Relaxed surfaces of TiNi5Te2 (I4/mmm)

Miller indices refer to the conventional cell with roughly a = 3.7 Å, c = 19.7 Å. A slab's termination, or an adsorbate's site, needn't be the most stable one. Unless it was free, the lattice is the bulk crystal's, which may come from another functional.

A (001) slab (5 Ni, 2 Te and 1 Ti atoms), relaxed in RPBE:
8
Lattice="3.6658 0 0 0 3.6658 0 0 0 21.7594" pbc="T T F"
Te 0 0 7.327
Ni 1.833 0 9.094
Ni 0 1.833 9.094
Ni 0 0 10.88
Ti 1.833 1.833 10.88
Ni 1.833 0 12.666
Ni 0 1.833 12.666
Te 0 0 14.432

A (001) slab with H added as an adsorbate (1 H, 10 Ni, 4 Te and 2 Ti atoms), relaxed in RPBE with the first 10 atoms held:
17
Lattice="3.6658 3.6658 0 -3.6658 3.6658 0 0 0 21.7594" pbc="T T F"
Te 0 0 6.077
Te 0 3.666 6.077
Ni 0 1.833 7.844
Ni -1.833 3.666 7.844
Ni 1.833 3.666 7.844
Ni 0 5.499 7.844
Ni 0 0 9.63
Ti -1.833 1.833 9.63
Ti 1.833 1.833 9.63
Ni 0 3.666 9.63
Ni 0.002 1.833 11.466
Ni -1.833 3.668 11.466
Ni 1.833 3.664 11.466
Ni -0.002 5.499 11.466
H -1.833 1.833 11.633
Te 0 0 13.263
Te 0 3.666 13.263
